Relaxed structures: I4/mmm Pt2Si(112) on P63/mmc AuSn(10-11)

5 cells of Pt2Si(112) on 4 of AuSn(10-11), with [3-1-1] along [2-1-1-3]; the film is strained by +2.5% and +0.3% in the plane and −1.2% along its normal. The learned potential PET-MAD placed the film on the substrate, for up to three pairs of terminations. DFT then relaxed up to 6 Å on each side of the interface, with the rest of the substrate held and the rest of the film rigid, and the same atoms of each slab alone.

The interface (32 Au, 60 Pt, 30 Si and 32 Sn atoms), relaxed in r2SCAN+rVV10:
154
Lattice="2.1671 6.7296 0 -15.17 6.7296 0 0 0 35.84" pbc="T T F"
Au -8.671 5.425 6.528
Au -4.337 5.425 6.528
Au -0.002 5.425 6.528
Au -10.838 12.155 6.528
Sn -2.167 1.193 7.321
Sn -13.003 7.922 7.321
Sn -8.669 7.922 7.321
Sn -4.335 7.922 7.321
Au -4.334 2.871 7.636
Au 0 2.871 7.636
Au -10.835 9.601 7.636
Au -6.501 9.601 7.636
Sn -6.503 4.655 7.971
Sn -2.168 4.655 7.971
Sn -13.004 11.385 7.971
Sn -8.67 11.385 7.971
Au -0.004 0.54 9.224
Au -10.84 7.27 9.224
Au -6.505 7.27 9.224
Au -2.171 7.27 9.224
Sn -4.333 3.048 10.552
Sn 0.001 3.048 10.552
Sn -10.835 9.777 10.552
Sn -6.5 9.777 10.552
Au -10.835 4.888 10.77
Au -6.501 4.888 10.77
Au -2.167 4.888 10.77
Au -13.003 11.618 10.77
Sn -13.004 6.747 11.002
Sn -8.67 6.747 11.002
Sn -4.335 6.747 11.002
Sn -0.001 6.747 11.002
Au -2.167 2.542 12.325
Au -13.003 9.272 12.325
Au -8.669 9.272 12.325
Au -4.334 9.272 12.325
Sn -10.799 5.106 13.582
Sn -6.489 5.092 13.589
Sn -2.116 5.095 13.602
Sn -12.941 11.854 13.579
Au -8.633 6.92 13.88
Au -4.248 6.892 13.854
Au -12.941 6.958 13.893
Au 0.063 6.985 13.964
Sn -4.309 2.048 14.136
Sn -6.442 8.739 14.119
Sn 0.049 2.032 14.234
Sn -10.784 8.696 14.395
Au -8.699 4.512 15.404
Au -4.41 4.513 15.442
Au 0.073 4.59 15.383
Au -10.662 11.272 15.404
Sn -8.164 7.045 16.73
Sn -4.171 7.07 16.73
Sn -13.069 7.129 16.79
Au -3.973 1.856 16.946
Sn -2.156 4.2 16.96
Sn 0.448 6.964 17.021
Sn -12.835 10.973 16.98
Au -6.169 8.963 17.07
Sn -8.646 10.54 17.134
Au 0.147 2.284 17.237
Sn -6.49 4.507 17.211
Au -10.55 8.257 17.341
Pt -1.813 1.799 19.337
Si -5.912 7.875 19.349
Pt -8.338 8.626 19.3
Si -4.213 2.528 19.379
Pt -6.579 3.134 19.434
Si -0.296 3.835 19.428
Pt 1.223 5.787 19.371
Pt -7.471 5.963 19.372
Si -9.84 6.547 19.4
Pt -12.22 7.223 19.391
Pt -3.512 7.228 19.357
Pt -13.095 9.906 19.414
Pt -2.653 4.434 19.513
Pt -9.187 11.366 19.526
Si -11.542 11.943 19.457
Si -6.996 4.546 21.327
Si -3.09 5.909 21.349
Si 0.817 7.217 21.304
Si -8.719 9.88 21.348
Pt 0.154 2.492 21.404
Pt -4.622 3.88 21.413
Pt -9.349 5.183 21.42
Pt -0.691 5.231 21.425
Pt -5.472 6.535 21.375
Pt -14.146 6.571 21.405
Pt -10.234 7.901 21.384
Pt -1.561 7.891 21.357
Si -12.625 8.558 21.363
Pt -6.359 9.23 21.369
Pt -11.128 10.559 21.426
Pt -1.781 1.839 23.35
Pt -6.561 3.18 23.349
Si -5.895 7.894 23.348
Si -4.164 2.51 23.352
Si -0.268 3.856 23.366
Pt -2.653 4.524 23.36
Pt -7.403 5.883 23.363
Pt 1.259 5.872 23.36
Si -9.793 6.545 23.361
Pt -12.178 7.211 23.364
Pt -3.507 7.238 23.351
Pt -8.283 8.553 23.36
Pt -13.053 9.92 23.373
Pt -9.145 11.257 23.356
Si -11.529 11.935 23.369
Pt 0.176 2.503 25.338
Pt -4.587 3.866 25.339
Si -6.977 4.528 25.343
Pt -9.359 5.195 25.338
Pt -0.686 5.212 25.339
Si -3.076 5.874 25.343
Pt -5.458 6.541 25.338
Pt -14.122 6.558 25.339
Si 0.825 7.22 25.343
Pt -10.221 7.904 25.339
Pt -1.557 7.887 25.338
Si -12.611 8.566 25.343
Pt -6.321 9.25 25.339
Si -8.71 9.912 25.343
Pt -11.093 10.579 25.338
Pt -1.742 1.865 27.301
Pt -6.51 3.176 27.298
Pt -2.61 4.522 27.298
Pt -7.377 5.903 27.301
Pt 1.291 5.868 27.298
Pt -12.145 7.213 27.298
Pt -3.476 7.249 27.301
Pt -8.244 8.559 27.298
Pt -13.011 9.941 27.301
Pt -9.11 11.286 27.301
Si -4.132 2.514 27.371
Si -0.231 3.86 27.371
Si -9.766 6.552 27.371
Si -5.865 7.898 27.371
Si -11.5 11.936 27.371
Pt 0.236 2.468 29.218
Pt -4.56 3.922 29.215
Pt -9.299 5.16 29.218
Pt -0.659 5.268 29.215
Pt -5.398 6.505 29.218
Pt -14.095 6.614 29.215
Pt -1.497 7.851 29.218
Pt -10.194 7.96 29.215
Pt -6.294 9.306 29.215
Pt -11.033 10.543 29.218
Si -6.932 4.539 29.338
Si -3.031 5.885 29.338
Si 0.87 7.231 29.338
Si -12.567 8.576 29.338
Si -8.666 9.922 29.338

The strained slab of I4/mmm Pt2Si(112) alone (60 Pt and 30 Si atoms), relaxed in r2SCAN+rVV10:
90
Lattice="2.1671 6.7296 0 -15.17 6.7296 0 0 0 23.04" pbc="T T F"
Si -4.16 2.5 6.533
Si -0.26 3.845 6.533
Si -9.795 6.537 6.533
Si -5.894 7.883 6.533
Si -11.529 11.921 6.533
Pt -1.794 1.9 6.678
Pt -6.526 3.099 6.679
Pt -2.625 4.444 6.679
Pt 1.276 5.79 6.679
Pt -7.429 5.938 6.678
Pt -12.16 7.136 6.679
Pt -3.528 7.284 6.678
Pt -8.26 8.482 6.679
Pt -13.064 9.976 6.678
Pt -9.163 11.322 6.678
Si -6.975 4.519 8.515
Si -3.074 5.865 8.515
Si 0.827 7.211 8.515
Si -12.609 8.557 8.515
Si -8.709 9.903 8.515
Pt 0.18 2.48 8.584
Pt -4.593 3.865 8.584
Pt -9.356 5.172 8.584
Pt -0.692 5.211 8.584
Pt -5.455 6.518 8.584
Pt -14.129 6.557 8.585
Pt -10.228 7.903 8.584
Pt -1.554 7.864 8.584
Pt -6.327 9.249 8.584
Pt -11.089 10.556 8.584
Pt -1.767 1.832 10.536
Si -4.153 2.501 10.521
Pt -6.539 3.168 10.536
Si -0.252 3.847 10.521
Pt -2.638 4.514 10.536
Pt -7.401 5.87 10.536
Pt 1.263 5.86 10.536
Si -9.787 6.539 10.521
Pt -12.174 7.206 10.536
Pt -3.5 7.216 10.536
Si -5.886 7.885 10.521
Pt -8.273 8.552 10.536
Pt -13.036 9.908 10.536
Pt -9.135 11.254 10.536
Si -11.521 11.922 10.521
Pt 0.184 2.493 12.51
Pt -4.58 3.856 12.511
Si -6.969 4.518 12.515
Pt -9.352 5.185 12.51
Pt -0.679 5.202 12.511
Si -3.068 5.864 12.515
Pt -14.115 6.548 12.511
Pt -5.451 6.531 12.51
Si 0.832 7.21 12.515
Pt -10.214 7.894 12.511
Pt -1.55 7.877 12.51
Si -12.604 8.556 12.515
Pt -6.313 9.24 12.511
Si -8.703 9.902 12.515
Pt -11.086 10.569 12.51
Pt -1.735 1.855 14.473
Si -4.124 2.505 14.543
Pt -6.503 3.166 14.47
Si -0.223 3.85 14.543
Pt -2.602 4.512 14.47
Pt -7.369 5.893 14.473
Pt 1.299 5.858 14.47
Si -9.759 6.542 14.543
Pt -12.138 7.204 14.47
Pt -3.469 7.239 14.473
Si -5.858 7.888 14.543
Pt -8.237 8.55 14.47
Pt -13.004 9.931 14.473
Pt -9.103 11.276 14.473
Si -11.493 11.926 14.543
Pt 0.244 2.458 16.39
Pt -4.553 3.913 16.386
Pt -9.292 5.149 16.39
Pt -0.652 5.258 16.386
Pt -5.391 6.495 16.39
Pt -14.088 6.604 16.386
Pt -1.49 7.841 16.39
Pt -10.187 7.95 16.386
Pt -6.286 9.296 16.386
Pt -11.025 10.533 16.39
Si -6.925 4.529 16.51
Si -3.024 5.875 16.51
Si 0.877 7.221 16.51
Si -12.559 8.566 16.51
Si -8.659 9.912 16.51

The interface (32 Au, 60 Pt, 30 Si and 32 Sn atoms), relaxed in r2SCAN+rVV10:
154
Lattice="2.1671 6.7296 0 -15.17 6.7296 0 0 0 35.84" pbc="T T F"
Sn -2.164 1.294 6.72
Sn -12.999 8.024 6.72
Sn -8.665 8.024 6.72
Sn -4.331 8.024 6.72
Au -4.325 3.176 7.028
Au 0.009 3.176 7.028
Au -10.827 9.905 7.028
Au -6.492 9.905 7.028
Sn -10.826 4.809 7.098
Sn -6.492 4.809 7.098
Sn -2.158 4.809 7.098
Sn -12.993 11.538 7.098
Au 0.001 0.571 8.445
Au -10.835 7.3 8.445
Au -6.501 7.3 8.445
Au -2.167 7.3 8.445
Sn -4.332 3.061 9.826
Sn 0.003 3.061 9.826
Sn -10.833 9.79 9.826
Sn -6.499 9.79 9.826
Au -10.834 4.897 10.009
Au -6.5 4.897 10.009
Au -2.166 4.897 10.009
Au -13.001 11.627 10.009
Sn -13.001 6.765 10.219
Sn -8.666 6.765 10.219
Sn -4.332 6.765 10.219
Sn 0.002 6.765 10.219
Au -2.167 2.542 11.594
Au -13.003 9.272 11.594
Au -8.669 9.272 11.594
Au -4.334 9.272 11.594
Sn -10.821 5.08 12.916
Sn -6.554 5.134 12.855
Sn -2.116 5.132 12.878
Au -13.052 6.813 12.991
Sn -13.033 11.745 12.955
Au -4.282 6.969 13.149
Au -8.684 6.923 13.192
Au 0.077 6.942 13.189
Sn -4.289 2.071 13.342
Sn -10.799 8.823 13.332
Sn 0.026 2.138 13.412
Sn -6.513 8.734 13.474
Au -4.436 4.625 14.598
Au -8.729 4.521 14.739
Au 0.003 4.549 14.815
Au -10.673 11.403 14.873
Sn -13.236 7.581 15.62
Sn 0.128 7.318 15.98
Sn -4.248 7.211 16.056
Au -10.819 8.854 16.11
Au -4.28 2.329 16.197
Sn -6.598 3.923 16.411
Sn -2.342 4.458 16.438
Sn -8.551 6.878 16.364
Au -6.523 8.809 16.439
Sn -12.969 10.769 16.539
Sn -8.749 10.363 16.905
Au -11.248 6.283 16.976
Au -0.349 2.73 17.151
Au -14.975 6.78 17.423
Au -1.816 6.814 17.814
Au -5.671 5.855 17.97
Pt -7.149 3.472 19.098
Pt -3.252 4.714 19.127
Si -6.51 8.248 19.101
Pt -2.4 2.073 19.175
Si -4.754 2.771 19.165
Pt -8.104 6.226 19.178
Si -10.415 6.848 19.229
Pt -12.806 7.424 19.24
Pt -8.888 8.846 19.178
Pt -13.638 10.175 19.181
Si -0.881 4.063 19.253
Pt 0.526 6.051 19.279
Pt -4.082 7.589 19.302
Pt -9.79 11.526 19.27
Si -12.134 12.106 19.271
Si -7.564 4.815 21.094
Si -3.695 6.121 21.143
Si -13.218 8.79 21.136
Si -9.284 10.155 21.149
Pt -0.418 2.735 21.215
Pt -5.182 4.143 21.177
Pt -9.94 5.455 21.213
Pt -1.337 5.46 21.241
Pt -14.755 6.795 21.211
Pt -6.084 6.821 21.174
Si 0.216 7.486 21.153
Pt -10.833 8.16 21.213
Pt -2.141 8.155 21.219
Pt -6.887 9.543 21.172
Pt -11.703 10.796 21.231
Pt -7.122 3.453 23.146
Si -6.472 8.164 23.147
Pt -2.366 2.105 23.171
Si -4.757 2.779 23.164
Si -0.851 4.113 23.178
Pt -3.244 4.779 23.176
Pt -7.986 6.146 23.163
Pt 0.658 6.125 23.17
Si -10.375 6.809 23.17
Pt -12.776 7.464 23.171
Pt -4.098 7.488 23.155
Pt -8.858 8.822 23.153
Pt -13.635 10.167 23.166
Pt -9.726 11.521 23.16
Si -12.122 12.187 23.173
Pt -0.408 2.766 25.145
Pt -5.172 4.129 25.146
Si -7.561 4.791 25.149
Pt -9.944 5.458 25.145
Pt -1.271 5.475 25.146
Si -3.66 6.137 25.149
Pt -14.707 6.821 25.146
Pt -6.043 6.804 25.145
Si 0.24 7.483 25.149
Pt -2.142 8.15 25.145
Pt -10.806 8.167 25.146
Si -13.196 8.829 25.149
Pt -6.905 9.512 25.146
Si -9.295 10.175 25.149
Pt -11.678 10.841 25.145
Pt -2.327 2.128 27.108
Pt -7.095 3.439 27.104
Pt -3.194 4.785 27.104
Pt 0.707 6.13 27.104
Pt -7.961 6.166 27.108
Pt -12.73 7.476 27.104
Pt -4.061 7.512 27.108
Pt -8.829 8.822 27.104
Pt -13.596 10.203 27.108
Pt -9.695 11.549 27.108
Si -4.716 2.777 27.178
Si -0.815 4.123 27.178
Si -10.351 6.815 27.178
Si -6.45 8.161 27.178
Si -12.085 12.199 27.178
Pt -0.348 2.731 29.025
Pt -5.145 4.185 29.021
Pt -9.884 5.422 29.025
Pt -1.244 5.531 29.021
Pt -5.983 6.768 29.025
Pt -14.68 6.877 29.021
Pt -2.082 8.114 29.025
Pt -10.779 8.223 29.021
Pt -6.878 9.569 29.021
Pt -11.618 10.806 29.025
Si -7.517 4.801 29.144
Si -3.616 6.147 29.144
Si 0.285 7.493 29.144
Si -13.151 8.839 29.144
Si -9.25 10.185 29.144
